Relaxed point defects in TaTi6Pd9 (P4mm)

Each is one defect in a periodic cell, named by the atoms that it adds and removes. Nearby atoms may have rearranged, and its site needn't be the most stable one. Unless it was free, the lattice is the bulk crystal's, which may come from another functional.

One interstitial C atom (CPd18Ta2Ti12, net moment 0.6 μB), relaxed in r2SCAN with the lattice free:
33
Lattice="3.3585 -3.1896 0 -0.0169 -3.2075 23.2741 0.0003 0.0004 -46.5482" pbc="T T T"
Ti 1.676 -1.64 -44.874
Ti 1.627 -1.65 -41.802
Pd 1.546 -1.668 -39.034
Pd 1.339 -1.653 -36.196
Pd 1.547 -1.673 -33.359
Ti 1.63 -1.655 -30.58
Ti 1.668 -1.646 -27.479
Pd 1.679 -1.625 -24.655
Ta 0.005 -3.212 -23.285
Pd 3.216 -3.26 -20.126
Pd 0.168 -3.144 -20.126
Pd 3.308 -3.321 -17.335
Pd 0.076 -3.083 -17.335
Ti 3.336 -3.337 -14.453
Ti 0.048 -3.067 -14.453
C 0.013 -1.607 -12.922
Ti 3.334 -3.337 -11.386
Ti 0.05 -3.067 -11.386
Pd 3.304 -3.32 -8.518
Pd 0.08 -3.084 -8.518
Pd 3.184 -3.273 -5.747
Pd 0.2 -3.131 -5.747
Pd 0.053 -3.177 -2.973
Pd 3.331 -3.227 -2.973
Ta 0.004 -3.209 -0.011
Ti 1.708 -4.764 1.675
Ti 1.757 -4.754 4.746
Pd 1.838 -4.736 7.514
Pd 2.045 -4.751 10.352
Pd 1.837 -4.731 13.19
Ti 1.754 -4.75 15.968
Ti 1.716 -4.758 19.069
Pd 1.705 -4.779 21.893
